Relaxed structures: P-3m1 MgBr2(0001) on Fd-3m Si(111)

7 cells of MgBr2(0001) on 7 of Si(111), with [5-1-40] along [2-31]; the film is strained by +0.4% and +0.4% in the plane and +0.2% along its normal. The learned potential PET-MAD placed the film on the substrate, for up to three pairs of terminations. DFT then relaxed up to 6 Å on each side of the interface, with the rest of the substrate held and the rest of the film rigid, and the same atoms of each slab alone.

The interface (42 Br, 7 H, 21 Mg and 112 Si atoms), relaxed in r2SCAN+rVV10:
182
Lattice="-1.9202 9.9774 0 -7.6806 -6.6516 0 0 0 56" pbc="T T F"
H -5.749 -3.32 6.561
H -7.669 0.006 6.561
H -3.829 0.006 6.561
H -9.589 3.332 6.561
H -5.749 3.332 6.561
H -1.909 3.332 6.561
H -3.829 6.657 6.561
Si -5.752 -3.322 8.055
Si -7.672 0.004 8.055
Si -3.832 0.004 8.055
Si -9.592 3.33 8.055
Si -5.752 3.33 8.055
Si -1.911 3.33 8.055
Si -3.832 6.655 8.055
Si -7.673 -2.215 8.811
Si -3.833 -2.215 8.811
Si -5.753 1.111 8.811
Si -1.913 1.111 8.811
Si -7.673 4.437 8.811
Si -3.833 4.437 8.811
Si -1.912 7.763 8.811
Si -7.671 -2.214 11.16
Si -3.831 -2.214 11.16
Si -5.751 1.112 11.16
Si -1.911 1.112 11.16
Si -7.671 4.438 11.16
Si -3.831 4.438 11.16
Si -1.911 7.764 11.16
Si -7.671 -4.431 11.939
Si -5.751 -1.106 11.939
Si -1.911 -1.106 11.939
Si -7.671 2.22 11.939
Si -3.831 2.22 11.939
Si -5.751 5.546 11.939
Si -1.91 5.546 11.939
Si -7.681 -4.434 14.286
Si -5.76 -1.109 14.286
Si -1.92 -1.109 14.286
Si -7.681 2.217 14.286
Si -3.84 2.217 14.286
Si -5.76 5.543 14.286
Si -1.92 5.543 14.286
Si -5.76 -3.326 15.07
Si -7.681 0 15.07
Si -3.84 0 15.07
Si 0 0 15.07
Si -5.76 3.326 15.07
Si -1.92 3.326 15.07
Si -3.84 6.652 15.07
Si -5.76 -3.326 17.422
Si -7.681 0 17.422
Si -3.84 0 17.422
Si 0 0 17.422
Si -5.76 3.326 17.422
Si -1.92 3.326 17.422
Si -3.84 6.652 17.422
Si -7.681 -2.217 18.205
Si -3.84 -2.217 18.205
Si -5.76 1.109 18.205
Si -1.92 1.109 18.205
Si -7.681 4.434 18.205
Si -3.84 4.434 18.205
Si -1.92 7.76 18.205
Si -7.681 -2.217 20.557
Si -3.84 -2.217 20.557
Si -5.76 1.109 20.557
Si -1.92 1.109 20.557
Si -7.681 4.434 20.557
Si -3.84 4.434 20.557
Si -1.92 7.76 20.557
Si -7.681 -4.434 21.341
Si -5.76 -1.109 21.341
Si -1.92 -1.109 21.341
Si -7.681 2.217 21.341
Si -3.84 2.217 21.341
Si -5.76 5.543 21.341
Si -1.92 5.543 21.341
Si -7.681 -4.434 23.693
Si -5.76 -1.109 23.693
Si -1.92 -1.109 23.693
Si -7.681 2.217 23.693
Si -3.84 2.217 23.693
Si -5.76 5.543 23.693
Si -1.92 5.543 23.693
Si -5.76 -3.326 24.477
Si -7.681 0 24.477
Si -3.84 0 24.477
Si 0 0 24.477
Si -5.76 3.326 24.477
Si -1.92 3.326 24.477
Si -3.84 6.652 24.477
Si -5.774 -3.333 26.834
Si -7.701 0.001 26.841
Si -3.844 0.002 26.831
Si -9.598 3.326 26.839
Si -5.764 3.319 26.838
Si -1.914 3.331 26.844
Si -3.826 6.644 26.835
Si -7.67 -2.208 27.644
Si -3.84 -2.231 27.564
Si -5.77 1.092 27.611
Si -1.922 1.105 27.611
Si -7.672 4.435 27.629
Si -3.847 4.423 27.623
Si -1.935 7.774 27.655
Si -7.79 -2.231 30.025
Si -3.845 -2.208 29.953
Si -5.875 1.206 29.997
Si -1.834 1.178 30.001
Si -7.766 4.369 29.993
Si -3.737 4.507 30.007
Si -1.803 7.717 30.035
Si -5.82 -1.072 30.311
Si -1.855 -1.101 30.313
Si -3.847 2.232 30.376
Si -5.79 5.5 30.355
Si -7.643 -4.402 30.869
Si -7.702 2.255 30.997
Si -1.908 5.576 30.986
Br -5.676 -1.817 33.956
Br -2.08 -0.388 33.959
Br -5.111 1.992 33.981
Br -1.558 3.404 34.021
Br -8.113 4.366 34.036
Br -4.562 5.79 33.978
Br -8.671 0.567 34.058
Mg -4.835 -3.873 35.491
Mg -7.868 -1.498 35.509
Mg -4.288 -0.068 35.459
Mg -0.718 1.361 35.5
Mg -7.304 2.308 35.516
Mg -3.737 3.726 35.498
Mg -3.186 7.527 35.496
Br -7.025 -3.54 36.995
Br -3.47 -2.122 36.962
Br -6.463 0.238 36.985
Br -2.921 1.653 36.982
Br -5.92 4.047 36.995
Br -2.385 5.469 37.006
Br -1.835 9.283 36.999
Br -5.659 -1.813 40.202
Br -2.093 -0.387 40.202
Br -8.677 0.563 40.202
Br -5.111 1.988 40.202
Br -1.544 3.414 40.202
Br -8.128 4.364 40.202
Br -4.562 5.789 40.202
Mg -4.836 -3.871 41.694
Mg -7.853 -1.495 41.694
Mg -4.287 -0.07 41.694
Mg -0.721 1.355 41.694
Mg -7.305 2.306 41.694
Mg -3.739 3.731 41.694
Mg -3.19 7.532 41.694
Br -7.031 -3.555 43.188
Br -3.465 -2.129 43.188
Br -6.483 0.246 43.188
Br -2.917 1.671 43.188
Br -5.934 4.047 43.188
Br -2.368 5.472 43.188
Br -1.819 9.273 43.188
Br -5.66 -1.818 46.41
Br -2.094 -0.393 46.41
Br -8.677 0.557 46.41
Br -5.111 1.983 46.41
Br -1.545 3.408 46.41
Br -8.128 4.358 46.41
Br -4.562 5.784 46.41
Mg -4.838 -3.875 47.903
Mg -7.856 -1.5 47.903
Mg -4.29 -0.075 47.903
Mg -0.724 1.351 47.903
Mg -7.307 2.301 47.903
Mg -3.741 3.726 47.903
Mg -3.192 7.527 47.903
Br -7.031 -3.558 49.405
Br -3.465 -2.133 49.405
Br -6.482 0.242 49.405
Br -2.916 1.668 49.405
Br -5.933 4.043 49.405
Br -2.367 5.469 49.405
Br -1.819 9.27 49.405

The strained slab of P-3m1 MgBr2(0001) alone (42 Br and 21 Mg atoms), relaxed in r2SCAN+rVV10:
63
Lattice="-1.9202 9.9774 0 -7.6806 -6.6516 0 0 0 28.8" pbc="T T F"
Br -5.651 -1.81 6.693
Br -2.084 -0.386 6.694
Br -8.668 0.566 6.695
Br -5.1 1.99 6.696
Br -1.538 3.415 6.694
Br -8.121 4.365 6.697
Br -4.553 5.79 6.693
Mg -4.829 -3.867 8.192
Mg -7.848 -1.492 8.191
Mg -4.28 -0.067 8.192
Mg -0.716 1.36 8.192
Mg -7.296 2.311 8.193
Mg -3.733 3.736 8.195
Mg -3.184 7.536 8.192
Br -7.022 -3.553 9.682
Br -3.455 -2.127 9.684
Br -6.474 0.248 9.682
Br -2.909 1.674 9.682
Br -5.925 4.049 9.686
Br -2.359 5.474 9.684
Br -1.811 9.275 9.68
Br -5.655 -1.808 12.904
Br -2.089 -0.382 12.904
Br -8.672 0.568 12.904
Br -5.106 1.993 12.904
Br -1.54 3.419 12.904
Br -8.124 4.369 12.904
Br -4.558 5.794 12.904
Mg -4.832 -3.866 14.397
Mg -7.849 -1.49 14.397
Mg -4.283 -0.065 14.397
Mg -0.717 1.36 14.397
Mg -7.301 2.311 14.397
Mg -3.735 3.736 14.397
Mg -3.186 7.537 14.397
Br -7.027 -3.55 15.89
Br -3.461 -2.124 15.89
Br -6.479 0.251 15.89
Br -2.913 1.677 15.89
Br -5.93 4.052 15.89
Br -2.364 5.477 15.89
Br -1.815 9.278 15.89
Br -5.655 -1.813 19.113
Br -2.09 -0.388 19.113
Br -8.673 0.562 19.113
Br -5.107 1.988 19.113
Br -1.541 3.413 19.113
Br -8.124 4.363 19.113
Br -4.558 5.789 19.113
Mg -4.834 -3.87 20.606
Mg -7.851 -1.495 20.606
Mg -4.285 -0.07 20.606
Mg -0.72 1.356 20.606
Mg -7.303 2.306 20.606
Mg -3.737 3.731 20.606
Mg -3.188 7.532 20.606
Br -7.027 -3.553 22.107
Br -3.461 -2.128 22.107
Br -6.478 0.248 22.107
Br -2.912 1.673 22.107
Br -5.929 4.048 22.107
Br -2.363 5.474 22.107
Br -1.815 9.275 22.107
